Relaxed surfaces of Th2CN (R-3m)

Miller indices refer to the conventional cell with roughly a = 3.7 Å, c = 18.0 Å. A slab's termination, or an adsorbate's site, needn't be the most stable one. Unless it was free, the lattice is the bulk crystal's, which may come from another functional.

A (10-14) slab (6 C, 6 N and 12 Th atoms), relaxed in PBEsol:
24
Lattice="3.7115 0 0 0 7.3765 0 0 0 28.7143" pbc="T T F"
Th 0 3.621 7.91
Th 0 7.326 7.892
C 1.856 1.773 8.026
N 1.856 5.494 8.055
N 0 7.316 10.164
C 0 3.64 10.29
Th 1.856 1.789 10.492
Th 1.856 5.49 10.473
N 1.856 1.83 13.054
Th 0 3.652 13.108
C 1.856 5.5 13.073
Th 0 7.366 13.089
C 0 0.009 15.642
Th 1.856 1.857 15.607
Th 1.856 5.52 15.625
N 0 3.679 15.66
Th 0 0.019 18.241
Th 0 3.72 18.223
C 1.856 1.869 18.425
N 1.856 5.57 18.551
N 0 0.015 20.659
C 0 3.736 20.688
Th 1.856 1.888 20.804
Th 1.856 5.559 20.823

A (10-17) slab (14 C, 14 N and 28 Th atoms), relaxed in PBEsol:
56
Lattice="7.4231 0 0 -1.8558 9.607 0 0 0 29.681" pbc="T T F"
N -0.004 5.125 8.294
Th 1.77 3.773 8.432
Th 5.654 3.772 8.435
C 0.008 2.152 9.024
C 3.698 2.074 9.086
Th 1.872 0.32 9.412
Th 5.552 0.319 9.421
N 1.89 8.341 9.991
N 5.517 8.308 10.005
Th -0.004 6.409 10.217
Th 3.714 6.46 10.375
C 1.871 4.6 10.71
C 5.551 4.597 10.714
Th 3.71 2.835 11.406
Th -0.001 2.819 11.45
N 1.848 0.96 11.623
N 5.575 0.984 11.649
Th 1.842 8.877 12.367
Th 5.58 8.878 12.366
C 3.713 7.062 12.702
C -0.001 7.072 12.798
Th 1.846 5.322 13.356
Th 5.575 5.32 13.355
N 0 3.602 13.882
N 3.712 3.589 13.879
Th 1.857 1.794 14.351
Th 5.565 1.791 14.354
C 3.714 0.007 14.835
C 5.565 9.6 14.846
Th -0.001 7.813 15.33
Th 3.714 7.816 15.327
N 1.856 6.005 15.8
N 5.566 6.018 15.802
Th 0.01 4.285 16.325
Th 3.703 4.287 16.326
C 1.856 2.535 16.883
C 5.566 2.545 16.979
Th 0.014 0.73 17.314
Th 3.699 0.729 17.315
N 3.704 8.623 18.032
N 0.008 8.647 18.058
Th 1.857 6.788 18.231
Th 5.569 6.772 18.275
C -0.015 5.007 18.971
C 3.728 5.01 18.967
Th 5.565 3.147 19.306
Th 1.86 3.198 19.464
N -0.034 1.266 19.691
N 3.762 1.299 19.676
Th -0.017 9.287 20.269
Th 3.726 9.288 20.26
C 5.581 7.533 20.595
C 1.848 7.455 20.657
Th 0.086 5.834 21.249
Th 3.624 5.835 21.246
N 1.86 4.482 21.387

A (20-25) slab (14 C, 14 N and 28 Th atoms), relaxed in PBEsol:
56
Lattice="7.4231 0 0 -1.8558 13.1484 0 0 0 25.8939" pbc="T T F"
N 0 8.81 8.275
Th 1.782 10.152 8.302
Th 5.655 10.158 8.303
C 0.02 11.813 8.739
C 3.695 11.909 8.799
Th -0.011 0.547 9.027
Th 3.736 0.534 9.034
N 5.622 2.22 9.481
N 1.794 2.301 9.502
Th 0.004 4.098 9.725
Th 3.703 4.09 9.749
C 1.877 5.79 10.204
C 5.542 5.8 10.209
Th -0.001 7.666 10.283
Th 3.712 7.607 10.412
N 1.882 9.532 10.538
N 5.544 9.536 10.532
Th 0.003 11.344 11.205
Th 3.716 11.306 11.161
C 0.004 0.043 11.384
C 3.713 0.032 11.374
Th 1.861 1.815 11.883
Th 5.562 1.82 11.883
N 3.711 3.644 12.013
N -0.003 3.652 11.993
Th 1.853 5.408 12.639
Th 5.567 5.408 12.637
C 3.709 7.243 12.838
C 0.003 7.215 13.056
Th 1.858 9.05 13.255
Th 5.568 9.05 13.257
N 0 10.814 13.881
N 3.714 10.806 13.9
Th 1.851 12.643 14.01
Th 5.573 12.638 14.011
C 1.854 1.277 14.519
C 5.563 1.267 14.51
Th 3.708 3.114 14.689
Th -0.004 3.152 14.733
N 1.829 4.926 15.356
N 5.591 4.922 15.362
Th 0 6.851 15.482
Th 3.712 6.792 15.611
C 1.834 8.668 15.69
C 5.592 8.658 15.685
Th 0.009 10.368 16.145
Th 3.708 10.36 16.169
N 1.918 12.157 16.392
N 5.512 12.238 16.412
Th 1.831 0.775 16.86
Th 5.578 0.762 16.867
C 0.016 2.549 17.095
C 3.692 2.645 17.155
Th 1.929 4.306 17.592
Th 5.479 4.3 17.591
N 3.711 5.649 17.619

A (21-37) slab (20 C, 20 N and 40 Th atoms), relaxed in PBEsol:
80
Lattice="8.2576 0 0 -3.4199 15.7908 0 0 0 26.6058" pbc="T T F"
Th 6.747 1.987 8.24
Th 0.77 9.901 8.22
N -1.388 10.45 8.332
C 0.684 1.288 8.66
Th 5.584 8.635 8.692
C 3.109 9.151 8.716
Th 3.129 0.704 8.763
N 5.915 0.047 9.069
N 0.047 7.87 9.136
Th 2.457 6.939 9.294
Th 4.867 14.829 9.31
C -0.842 14.376 9.609
C 5.002 6.335 9.698
Th -0.844 5.55 9.799
Th 1.585 13.459 9.804
Th -1.717 11.803 10.18
N 3.906 12.778 10.232
Th 4.103 3.98 10.335
N 1.569 4.858 10.258
C 6.606 3.114 10.361
C 0.775 11.065 10.419
Th 3.245 10.314 10.824
N 3.256 1.529 10.888
Th 0.827 2.417 10.863
N 5.686 9.443 10.928
Th 5.755 0.823 11.419
Th -0.078 8.706 11.439
C 2.405 7.831 11.59
C 4.826 15.735 11.571
N -0.86 6.292 11.99
Th 4.909 7.135 11.985
N 1.554 14.202 11.977
Th -0.946 15.016 12
Th 1.59 5.527 12.549
Th 4.02 13.429 12.535
C 4.106 4.715 12.646
C -1.737 12.624 12.674
Th 6.57 3.968 13.037
Th 0.724 11.885 13.016
N 0.802 3.2 13.327
N 3.201 11.101 13.279
Th 3.28 2.417 13.59
Th 5.692 10.334 13.569
C 5.74 1.678 13.932
C -0.102 9.587 13.96
Th -0.016 0.873 14.071
Th 2.414 8.775 14.057
N 2.45 0.1 14.629
Th -0.905 7.167 14.621
N 4.864 8.01 14.616
Th 1.529 15.077 14.606
C 1.598 6.47 15.016
C 4.015 14.358 15.035
Th 4.081 5.596 15.167
Th -1.751 13.479 15.186
N 6.575 4.859 15.678
Th 3.177 11.885 15.743
N 0.748 12.773 15.718
Th 0.759 3.988 15.781
C 3.228 3.236 16.186
C 5.655 11.188 16.245
N 2.434 9.444 16.348
Th -0.1 10.321 16.271
N 0.097 1.524 16.374
Th 5.721 2.499 16.426
Th 2.418 0.843 16.802
Th 4.848 8.751 16.807
C -0.999 7.967 16.908
C 1.426 15.716 16.997
Th 1.547 7.363 17.312
Th 3.975 15.263 17.296
N 3.957 6.432 17.47
N -1.912 14.255 17.536
Th 0.874 13.597 17.843
C 0.894 5.15 17.89
Th 6.677 5.666 17.913
C 3.32 13.013 17.946
N 5.392 3.852 18.274
Th 3.234 4.401 18.386
Th 5.514 12.315 18.366

A (10-17) slab (7 C, 7 N and 14 Th atoms), relaxed in PBEsol with the first 10 atoms held:
28
Lattice="3.7115 0 0 -1.8558 9.607 0 0 0 29.188" pbc="T T F"
Th 1.856 8.879 12.32
C 0 7.098 12.832
Th 1.856 5.316 13.343
N 0 3.549 13.836
Th 1.856 1.782 14.329
C 0 0 14.841
Th 0 7.825 15.352
N 1.856 6.058 15.845
Th 0 4.291 16.338
C 1.856 2.509 16.849
Th 1.856 3.849 8.342
N 0 5.131 8.33
C 0 1.998 9.079
Th 1.856 0.334 9.349
N 1.856 8.352 10.002
Th 0 6.394 10.208
C 1.856 4.619 10.804
Th 0 2.818 11.364
N 1.856 0.982 11.621
Th 0 0.726 17.297
N 0 8.629 18.052
Th 1.856 6.776 18.26
C 0 5.03 19.001
Th 1.856 3.14 19.305
N 0 1.334 19.678
Th 0 9.302 20.249
C 1.856 7.431 20.706
Th 0 5.914 21.208

A (01-12) slab (5 C, 5 N and 10 Th atoms), relaxed in PBEsol:
20
Lattice="3.7115 0 0 0 6.3747 0 0 0 30.7641" pbc="T T F"
Th 0 3.721 8.163
C 1.856 4.748 9.244
N 0 2.221 9.716
Th 0 6.26 10.72
Th 1.856 3.027 11.102
N 1.856 0.795 12.162
C 0 4.349 12.329
Th 1.856 5.309 13.854
Th 0 2.036 13.963
C 1.856 3.133 15.382
N 0 6.321 15.382
Th 0 4.231 16.801
Th 1.856 0.957 16.91
C 0 1.918 18.435
N 1.856 5.472 18.602
Th 1.856 3.24 19.662
Th 0 0.007 20.044
N 0 4.045 21.048
C 1.856 1.519 21.52
Th 0 2.546 22.601

A (1 0 -1 10) slab (7 C, 7 N and 14 Th atoms), relaxed in PBEsol:
28
Lattice="3.7115 0 0 0 12.2817 0 0 0 26.6393" pbc="T T F"
Th 0 6.402 8.052
C 1.856 5.007 8.778
N 0 10.75 9.13
Th 1.856 9.485 9.324
Th 0 3.275 9.54
C 0 7.573 10.091
N 1.856 1.852 10.388
Th 0 12.256 10.804
Th 1.856 6.059 11.105
N 0 4.281 11.621
C 1.856 10.54 11.643
Th 0 8.859 12.496
Th 1.856 2.743 12.644
C 0 1.066 13.32
N 1.856 7.206 13.32
Th 1.856 11.67 13.995
Th 0 5.554 14.144
C 1.856 3.873 14.997
N 0 10.132 15.018
Th 1.856 8.354 15.535
Th 0 2.156 15.836
N 1.856 0.279 16.252
C 0 6.84 16.548
Th 0 11.138 17.099
Th 1.856 4.928 17.315
N 0 3.663 17.509
C 1.856 9.405 17.861
Th 0 8.011 18.588

A (10-12) slab (11 C, 11 N and 22 Th atoms), relaxed in PBEsol:
44
Lattice="3.7115 0 0 0 19.1242 0 0 0 26.712" pbc="T T F"
Th 0 4.495 7.988
C 1.856 5.998 8.519
N 0 16.066 8.786
Th 1.856 17.336 8.804
Th 0 7.838 9.042
C 0 0.051 9.53
N 1.856 9.483 9.641
Th 1.856 1.704 9.808
Th 0 11.274 9.974
N 0 3.66 10.067
C 1.856 12.892 10.578
Th 0 14.787 10.665
Th 1.856 5.303 10.97
N 1.856 16.593 11.138
C 0 7.125 11.339
Th 0 18.396 11.81
Th 1.856 8.857 11.999
C 1.856 1.107 12.172
N 0 10.667 12.193
Th 0 2.882 12.765
Th 1.856 12.415 12.969
N 1.856 4.628 13.356
C 0 14.19 13.356
Th 1.856 15.965 13.743
Th 0 6.374 13.947
C 1.856 8.149 14.54
N 0 17.713 14.519
Th 1.856 0.399 14.713
Th 0 9.985 14.902
C 0 2.131 15.373
N 1.856 11.787 15.574
Th 1.856 3.953 15.742
Th 0 13.593 16.047
C 1.856 15.488 16.134
N 0 5.596 16.645
Th 0 17.106 16.738
Th 1.856 7.552 16.904
N 1.856 18.897 17.071
C 0 9.205 17.182
Th 0 1.418 17.67
Th 1.856 11.045 17.908
N 0 12.314 17.926
C 1.856 3.258 18.193
Th 0 4.761 18.724

A (11-26) slab (7 C, 7 N and 14 Th atoms), relaxed in PBEsol:
28
Lattice="6.4286 0 0 2.1429 7.0584 0 0 0 26.6818" pbc="T T F"
Th 6.811 3.683 8.006
N 1.211 1.823 8.887
C 2.174 4.802 8.874
Th 4.16 6.415 9.42
Th 3.32 2.751 9.543
C 5.486 4.172 9.939
N 3.907 0.476 10.349
Th 6.439 1.874 11.029
Th 7.459 5.476 10.966
N 3.249 6.673 11.553
C 2.187 3.133 11.697
Th 3.194 0.868 12.617
Th 4.291 4.426 12.592
C 5.357 2.179 13.341
N 6.429 5.708 13.341
Th 1.092 3.49 14.065
Th 2.138 6.991 14.09
C 2.099 1.225 14.984
N 3.18 4.744 15.128
Th 4.275 2.485 15.652
Th 5.398 5.941 15.716
N 6.807 3.882 16.333
C 5.228 0.187 16.743
Th 0.966 1.607 17.139
Th 2.269 5.002 17.262
N 3.074 2.536 17.795
C 4.255 6.615 17.808
Th 3.903 0.676 18.676
